Relaxed structures from a DFT study of Rh(CH2CHCCH2)Cp adsorbed on Rh(211)

They can include metastable forms and reference structures, such as a clean host or a free molecule. Learned potentials proposed many of the starting structures, and made any amorphous part.

A slab (C9H10Rh121), relaxed in rev-vdW-DF2 with the first 60 atoms held:
140
Lattice="13.4753 0 0 -2.6951 13.2031 0 0 0 25" pbc="T T F"
Rh 6.738 0 6
Rh -0.27 1.32 6
Rh 6.199 2.641 6
Rh -0.808 3.961 6
Rh 5.66 5.281 6
Rh -1.347 6.601 6
Rh 5.121 7.922 6
Rh -1.887 9.242 6
Rh 4.582 10.562 6
Rh -2.426 11.883 6
Rh 2.156 0.44 6.778
Rh 8.624 1.76 6.778
Rh 1.617 3.081 6.778
Rh 8.085 4.401 6.778
Rh 1.078 5.721 6.778
Rh 7.546 7.042 6.778
Rh 0.539 8.362 6.778
Rh 7.007 9.682 6.778
Rh 0 11.002 6.778
Rh 6.468 12.323 6.778
Rh 11.05 0.88 7.556
Rh 4.043 2.2 7.556
Rh 10.511 3.521 7.556
Rh 3.504 4.841 7.556
Rh 9.972 6.161 7.556
Rh 2.965 7.482 7.556
Rh 9.433 8.802 7.556
Rh 2.426 10.122 7.556
Rh 8.894 11.443 7.556
Rh 1.887 12.763 7.556
Rh 0 0 8.334
Rh 6.468 1.32 8.334
Rh -0.539 2.641 8.334
Rh 5.929 3.961 8.334
Rh -1.078 5.281 8.334
Rh 5.39 6.601 8.334
Rh -1.617 7.922 8.334
Rh 4.851 9.242 8.334
Rh -2.156 10.562 8.334
Rh 4.312 11.883 8.334
Rh 8.894 0.44 9.112
Rh 1.887 1.76 9.112
Rh 8.355 3.081 9.112
Rh 1.347 4.401 9.112
Rh 7.816 5.721 9.112
Rh 0.808 7.042 9.112
Rh 7.277 8.362 9.112
Rh 0.27 9.682 9.112
Rh 6.738 11.002 9.112
Rh -0.269 12.323 9.112
Rh 4.312 0.88 9.89
Rh 10.78 2.2 9.89
Rh 3.773 3.521 9.89
Rh 10.241 4.841 9.89
Rh 3.234 6.161 9.89
Rh 9.702 7.482 9.89
Rh 2.695 8.802 9.89
Rh 9.163 10.122 9.89
Rh 2.156 11.443 9.89
Rh 8.624 12.763 9.89
Rh 6.713 0 10.648
Rh 13.186 1.317 10.652
Rh 6.176 2.637 10.651
Rh 12.65 3.96 10.653
Rh 5.639 5.274 10.66
Rh 12.113 6.601 10.661
Rh 5.102 7.916 10.657
Rh 11.577 9.237 10.666
Rh 4.556 10.561 10.654
Rh 11.028 11.876 10.66
Rh 2.123 0.432 11.392
Rh 8.591 1.758 11.389
Rh 1.585 3.08 11.399
Rh 8.051 4.395 11.404
Rh 1.055 5.722 11.401
Rh 7.538 7.025 11.392
Rh 0.525 8.352 11.399
Rh 6.995 9.683 11.377
Rh -0.027 10.991 11.397
Rh 6.438 12.315 11.39
Rh 11.049 0.873 12.174
Rh 4.033 2.207 12.18
Rh 10.512 3.527 12.169
Rh 3.494 4.862 12.209
Rh 9.97 6.167 12.192
Rh 2.965 7.481 12.213
Rh 9.434 8.794 12.202
Rh 2.42 10.101 12.208
Rh 8.896 11.429 12.194
Rh 1.88 12.754 12.18
Rh 13.473 0 13.039
Rh 6.463 1.321 13.031
Rh 12.932 2.638 13.033
Rh 5.918 3.953 13.024
Rh -1.069 5.285 13.046
Rh 5.41 6.571 13
Rh 4.854 9.289 12.991
Rh 11.292 10.559 13.042
Rh 4.297 11.892 13.029
Rh 11.847 7.927 13.053
Rh 8.87 0.447 13.688
Rh 1.869 1.755 13.693
Rh 8.345 3.056 13.685
Rh 1.345 4.397 13.692
Rh 0.786 7.042 13.688
Rh 7.233 8.355 13.686
Rh 0.248 9.688 13.691
Rh 6.705 11.054 13.673
Rh -0.293 12.32 13.694
Rh 7.818 5.652 13.768
Rh 4.248 0.866 14.407
Rh 10.727 2.179 14.405
Rh 3.717 3.486 14.42
Rh 10.234 4.789 14.412
Rh 2.083 11.451 14.419
Rh 8.566 12.775 14.414
Rh 9.598 7.443 14.483
Rh 9.012 10.117 14.51
Rh 3.229 6.134 14.579
Rh 2.667 8.828 14.573
Rh 5.178 7.964 15.16
C 7.296 8.282 15.773
H 6.488 5.635 15.925
C 7.58 5.762 15.88
C 8.091 7.109 16.112
C 7.783 9.586 16.212
H 7.028 10.375 16.322
H 8.117 4.964 16.408
C 1.903 8.02 16.448
C 2.206 6.575 16.452
H 1.441 5.814 16.61
H 0.896 8.409 16.603
C 3.59 6.42 16.8
C 3.108 8.719 16.794
H 8.87 7.234 16.89
C 4.177 7.744 17.023
H 8.513 9.58 17.043
H 4.038 5.5 17.172
H 3.15 9.746 17.156
H 4.967 7.912 17.76

A slab (C9H10Rh121), relaxed in rev-vdW-DF2 with the first 60 atoms held:
140
Lattice="13.4753 0 0 -2.6951 13.2031 0 0 0 25" pbc="T T F"
Rh 6.738 0 6
Rh -0.27 1.32 6
Rh 6.199 2.641 6
Rh -0.808 3.961 6
Rh 5.66 5.281 6
Rh -1.347 6.601 6
Rh 5.121 7.922 6
Rh -1.887 9.242 6
Rh 4.582 10.562 6
Rh -2.426 11.883 6
Rh 2.156 0.44 6.778
Rh 8.624 1.76 6.778
Rh 1.617 3.081 6.778
Rh 8.085 4.401 6.778
Rh 1.078 5.721 6.778
Rh 7.546 7.042 6.778
Rh 0.539 8.362 6.778
Rh 7.007 9.682 6.778
Rh 0 11.002 6.778
Rh 6.468 12.323 6.778
Rh 11.05 0.88 7.556
Rh 4.043 2.2 7.556
Rh 10.511 3.521 7.556
Rh 3.504 4.841 7.556
Rh 9.972 6.161 7.556
Rh 2.965 7.482 7.556
Rh 9.433 8.802 7.556
Rh 2.426 10.122 7.556
Rh 8.894 11.443 7.556
Rh 1.887 12.763 7.556
Rh 0 0 8.334
Rh 6.468 1.32 8.334
Rh -0.539 2.641 8.334
Rh 5.929 3.961 8.334
Rh -1.078 5.281 8.334
Rh 5.39 6.601 8.334
Rh -1.617 7.922 8.334
Rh 4.851 9.242 8.334
Rh -2.156 10.562 8.334
Rh 4.312 11.883 8.334
Rh 8.894 0.44 9.112
Rh 1.887 1.76 9.112
Rh 8.355 3.081 9.112
Rh 1.347 4.401 9.112
Rh 7.816 5.721 9.112
Rh 0.808 7.042 9.112
Rh 7.277 8.362 9.112
Rh 0.27 9.682 9.112
Rh 6.738 11.002 9.112
Rh -0.269 12.323 9.112
Rh 4.312 0.88 9.89
Rh 10.78 2.2 9.89
Rh 3.773 3.521 9.89
Rh 10.241 4.841 9.89
Rh 3.234 6.161 9.89
Rh 9.702 7.482 9.89
Rh 2.695 8.802 9.89
Rh 9.163 10.122 9.89
Rh 2.156 11.443 9.89
Rh 8.624 12.763 9.89
Rh 6.18 2.639 10.648
Rh 12.646 3.955 10.648
Rh 5.101 7.913 10.649
Rh 6.713 -0.001 10.661
Rh 13.184 1.317 10.658
Rh 5.64 5.279 10.654
Rh 12.106 6.598 10.653
Rh 11.568 9.237 10.656
Rh 4.559 10.553 10.656
Rh 11.04 11.882 10.651
Rh 2.14 0.432 11.391
Rh 8.598 1.743 11.412
Rh 1.587 3.074 11.393
Rh 8.053 4.394 11.392
Rh 1.048 5.721 11.395
Rh 7.515 7.048 11.398
Rh 0.514 8.361 11.399
Rh 6.981 9.682 11.403
Rh -0.021 10.991 11.394
Rh 6.446 12.321 11.401
Rh 11.051 0.866 12.208
Rh 4.046 2.193 12.182
Rh 10.509 3.518 12.177
Rh 3.5 4.854 12.183
Rh 9.965 6.171 12.175
Rh 2.96 7.51 12.212
Rh 9.426 8.824 12.2
Rh 2.423 10.119 12.205
Rh 8.887 11.439 12.176
Rh 1.884 12.743 12.208
Rh 0.001 0.009 13.018
Rh 6.46 1.332 13.017
Rh -0.538 2.64 13.035
Rh 5.927 3.969 13.035
Rh 12.384 5.272 13.028
Rh 5.389 6.613 13.031
Rh -1.614 7.924 13.04
Rh 4.868 9.235 13.023
Rh -2.149 10.576 13.025
Rh 4.291 11.899 12.982
Rh 1.869 1.763 13.692
Rh 8.339 3.092 13.693
Rh 1.331 4.397 13.692
Rh 7.797 5.72 13.691
Rh 0.787 7.015 13.681
Rh 7.272 8.358 13.704
Rh 0.236 9.672 13.677
Rh -0.29 12.334 13.68
Rh 8.889 0.473 13.772
Rh 6.69 11.024 13.779
Rh 4.241 0.886 14.42
Rh 10.742 2.251 14.419
Rh 3.71 3.509 14.409
Rh 10.18 4.843 14.411
Rh 3.168 6.128 14.418
Rh 9.65 7.453 14.41
Rh 2.665 8.769 14.548
Rh 9.151 10.072 14.453
Rh 8.66 12.783 14.47
Rh 2.047 11.451 14.589
Rh 4.519 10.619 15.253
H 4.458 13.155 15.448
C 6.437 12.122 15.507
C 5.163 12.53 16.025
H 8.528 10.281 16.236
C 8.795 11.402 16.207
C 7.657 12.282 16.286
C 1.541 9.103 16.372
C 1.123 10.521 16.372
H 0.831 8.286 16.507
H 0.08 10.826 16.465
C 2.92 9.056 16.772
C 2.243 11.312 16.781
H 9.633 11.621 16.875
C 3.391 10.421 17.025
H 7.654 13.073 17.047
H 5.126 12.733 17.107
H 3.425 8.171 17.16
H 2.176 12.322 17.188
H 4.108 10.63 17.825

A slab (C9H10Rh121), relaxed in rev-vdW-DF2 with the first 60 atoms held:
140
Lattice="13.4753 0 0 -2.6951 13.2031 0 0 0 25" pbc="T T F"
Rh 6.738 0 6
Rh -0.27 1.32 6
Rh 6.199 2.641 6
Rh -0.808 3.961 6
Rh 5.66 5.281 6
Rh -1.347 6.601 6
Rh 5.121 7.922 6
Rh -1.887 9.242 6
Rh 4.582 10.562 6
Rh -2.426 11.883 6
Rh 2.156 0.44 6.778
Rh 8.624 1.76 6.778
Rh 1.617 3.081 6.778
Rh 8.085 4.401 6.778
Rh 1.078 5.721 6.778
Rh 7.546 7.042 6.778
Rh 0.539 8.362 6.778
Rh 7.007 9.682 6.778
Rh 0 11.002 6.778
Rh 6.468 12.323 6.778
Rh 11.05 0.88 7.556
Rh 4.043 2.2 7.556
Rh 10.511 3.521 7.556
Rh 3.504 4.841 7.556
Rh 9.972 6.161 7.556
Rh 2.965 7.482 7.556
Rh 9.433 8.802 7.556
Rh 2.426 10.122 7.556
Rh 8.894 11.443 7.556
Rh 1.887 12.763 7.556
Rh 0 0 8.334
Rh 6.468 1.32 8.334
Rh -0.539 2.641 8.334
Rh 5.929 3.961 8.334
Rh -1.078 5.281 8.334
Rh 5.39 6.601 8.334
Rh -1.617 7.922 8.334
Rh 4.851 9.242 8.334
Rh -2.156 10.562 8.334
Rh 4.312 11.883 8.334
Rh 8.894 0.44 9.112
Rh 1.887 1.76 9.112
Rh 8.355 3.081 9.112
Rh 1.347 4.401 9.112
Rh 7.816 5.721 9.112
Rh 0.808 7.042 9.112
Rh 7.277 8.362 9.112
Rh 0.27 9.682 9.112
Rh 6.738 11.002 9.112
Rh -0.269 12.323 9.112
Rh 4.312 0.88 9.89
Rh 10.78 2.2 9.89
Rh 3.773 3.521 9.89
Rh 10.241 4.841 9.89
Rh 3.234 6.161 9.89
Rh 9.702 7.482 9.89
Rh 2.695 8.802 9.89
Rh 9.163 10.122 9.89
Rh 2.156 11.443 9.89
Rh 8.624 12.763 9.89
Rh 11.03 11.877 10.65
Rh 13.187 1.316 10.651
Rh 6.176 2.638 10.652
Rh 12.65 3.959 10.652
Rh 5.644 5.276 10.661
Rh 12.111 6.6 10.662
Rh 5.105 7.914 10.67
Rh 11.574 9.236 10.66
Rh 4.56 10.562 10.651
Rh 4.021 13.201 10.652
Rh 2.126 0.433 11.392
Rh 8.591 1.758 11.392
Rh 1.588 3.079 11.395
Rh 8.053 4.397 11.404
Rh 1.055 5.718 11.397
Rh 7.528 7.028 11.411
Rh 0.523 8.352 11.398
Rh 6.979 9.675 11.394
Rh -0.031 10.99 11.397
Rh 6.437 12.313 11.389
Rh 11.049 0.879 12.169
Rh 4.036 2.208 12.182
Rh 10.51 3.526 12.171
Rh 3.498 4.867 12.21
Rh 9.971 6.167 12.188
Rh 2.962 7.479 12.202
Rh 9.418 8.792 12.19
Rh 2.421 10.11 12.19
Rh 8.895 11.435 12.176
Rh 1.884 12.753 12.18
Rh 0 -0.001 13.035
Rh 6.466 1.319 13.032
Rh 12.931 2.634 13.033
Rh 5.927 3.957 13.023
Rh -1.073 5.282 13.045
Rh 5.394 6.581 13.028
Rh 11.85 7.922 13.045
Rh 4.833 9.271 13.011
Rh 11.307 10.562 13.037
Rh 4.309 11.889 13.034
Rh 8.878 0.437 13.69
Rh 1.871 1.75 13.693
Rh 8.346 3.056 13.685
Rh 1.33 4.381 13.684
Rh 0.786 7.042 13.686
Rh 0.249 9.683 13.692
Rh 6.725 11.029 13.683
Rh -0.285 12.317 13.692
Rh 7.828 5.665 13.766
Rh 7.235 8.378 13.765
Rh 4.25 0.861 14.408
Rh 10.729 2.177 14.406
Rh 3.712 3.485 14.413
Rh 10.235 4.793 14.414
Rh 9.121 10.149 14.423
Rh 2.093 11.439 14.416
Rh 8.571 12.764 14.408
Rh 9.607 7.467 14.492
Rh 2.665 8.803 14.511
Rh 3.199 6.127 14.557
Rh 5.127 8.017 15.382
C 7.272 8.205 15.77
C 7.742 5.746 15.888
H 6.659 5.557 15.973
C 8.182 7.124 16.123
H 6.416 10.16 16.267
H 8.342 4.979 16.396
H 1.146 6.232 16.414
C 2.134 6.695 16.393
C 2.336 8.151 16.522
C 6.573 9.12 16.58
C 3.356 6.025 16.736
H 1.516 8.802 16.84
H 3.426 4.982 17.047
H 8.892 7.311 16.951
C 3.697 8.329 17.042
C 4.329 7.042 17.147
H 4.003 9.227 17.577
H 6.532 8.943 17.664
H 5.176 6.813 17.795

A slab (C9H10Rh121), relaxed in rev-vdW-DF2 with the first 60 atoms held:
140
Lattice="13.4753 0 0 -2.6951 13.2031 0 0 0 25" pbc="T T F"
Rh 6.738 0 6
Rh -0.27 1.32 6
Rh 6.199 2.641 6
Rh -0.808 3.961 6
Rh 5.66 5.281 6
Rh -1.347 6.601 6
Rh 5.121 7.922 6
Rh -1.887 9.242 6
Rh 4.582 10.562 6
Rh -2.426 11.883 6
Rh 2.156 0.44 6.778
Rh 8.624 1.76 6.778
Rh 1.617 3.081 6.778
Rh 8.085 4.401 6.778
Rh 1.078 5.721 6.778
Rh 7.546 7.042 6.778
Rh 0.539 8.362 6.778
Rh 7.007 9.682 6.778
Rh 0 11.002 6.778
Rh 6.468 12.323 6.778
Rh 11.05 0.88 7.556
Rh 4.043 2.2 7.556
Rh 10.511 3.521 7.556
Rh 3.504 4.841 7.556
Rh 9.972 6.161 7.556
Rh 2.965 7.482 7.556
Rh 9.433 8.802 7.556
Rh 2.426 10.122 7.556
Rh 8.894 11.443 7.556
Rh 1.887 12.763 7.556
Rh 0 0 8.334
Rh 6.468 1.32 8.334
Rh -0.539 2.641 8.334
Rh 5.929 3.961 8.334
Rh -1.078 5.281 8.334
Rh 5.39 6.601 8.334
Rh -1.617 7.922 8.334
Rh 4.851 9.242 8.334
Rh -2.156 10.562 8.334
Rh 4.312 11.883 8.334
Rh 8.894 0.44 9.112
Rh 1.887 1.76 9.112
Rh 8.355 3.081 9.112
Rh 1.347 4.401 9.112
Rh 7.816 5.721 9.112
Rh 0.808 7.042 9.112
Rh 7.277 8.362 9.112
Rh 0.27 9.682 9.112
Rh 6.738 11.002 9.112
Rh -0.269 12.323 9.112
Rh 4.312 0.88 9.89
Rh 10.78 2.2 9.89
Rh 3.773 3.521 9.89
Rh 10.241 4.841 9.89
Rh 3.234 6.161 9.89
Rh 9.702 7.482 9.89
Rh 2.695 8.802 9.89
Rh 9.163 10.122 9.89
Rh 2.156 11.443 9.89
Rh 8.624 12.763 9.89
Rh 6.718 0.001 10.649
Rh 4.56 10.568 10.644
Rh 13.185 1.312 10.65
Rh 6.179 2.639 10.652
Rh 12.647 3.957 10.653
Rh 5.639 5.276 10.653
Rh 12.108 6.597 10.657
Rh 5.099 7.915 10.653
Rh 11.58 9.24 10.655
Rh 11.037 11.876 10.659
Rh 2.123 0.431 11.395
Rh 8.595 1.753 11.393
Rh 1.584 3.075 11.396
Rh 8.055 4.406 11.397
Rh 1.053 5.716 11.399
Rh 7.521 7.048 11.404
Rh 0.518 8.347 11.403
Rh 6.982 9.685 11.395
Rh -0.022 10.988 11.401
Rh 6.443 12.305 11.419
Rh 11.051 0.872 12.177
Rh 4.035 2.212 12.183
Rh 10.508 3.53 12.175
Rh 3.492 4.865 12.207
Rh 9.971 6.177 12.193
Rh 2.961 7.476 12.2
Rh 9.424 8.797 12.185
Rh 2.421 10.111 12.188
Rh 8.896 11.416 12.216
Rh 1.88 12.757 12.178
Rh 6.462 1.334 13.032
Rh 12.929 2.632 13.032
Rh 5.928 3.971 13.032
Rh -1.069 5.285 13.046
Rh 5.401 6.593 13.013
Rh -1.607 7.928 13.035
Rh 4.826 9.271 12.97
Rh 11.313 10.559 13.036
Rh 4.287 11.908 13.006
Rh 10.775 13.192 13.041
Rh 8.874 0.461 13.691
Rh 1.869 1.75 13.693
Rh 8.336 3.082 13.69
Rh 1.329 4.38 13.688
Rh 7.808 5.708 13.702
Rh 0.802 7.035 13.694
Rh 7.214 8.374 13.72
Rh 0.281 9.673 13.7
Rh -0.285 12.314 13.697
Rh 6.686 11.044 13.769
Rh 4.249 0.862 14.409
Rh 10.721 2.201 14.41
Rh 3.714 3.483 14.414
Rh 10.188 4.814 14.409
Rh 2.101 11.441 14.418
Rh 8.577 12.802 14.421
Rh 9.657 7.43 14.457
Rh 2.697 8.8 14.531
Rh 9.119 10.101 14.5
Rh 3.236 6.122 14.567
Rh 5.21 7.927 15.25
C 6.688 9.477 15.654
H 4.864 10.729 15.667
C 5.955 10.732 15.73
H 8.796 7.546 16.211
C 9.105 8.645 16.238
C 8.018 9.587 16.277
H 6.353 11.499 16.413
H 1.292 6.303 16.522
C 2.292 6.736 16.459
C 2.543 8.184 16.582
C 3.509 6.031 16.743
H 9.932 8.829 16.93
H 1.759 8.86 16.94
H 3.569 4.983 17.038
C 3.932 8.318 17.04
H 8.126 10.421 16.987
C 4.528 7.02 17.112
H 4.317 9.213 17.526
H 5.428 6.767 17.673
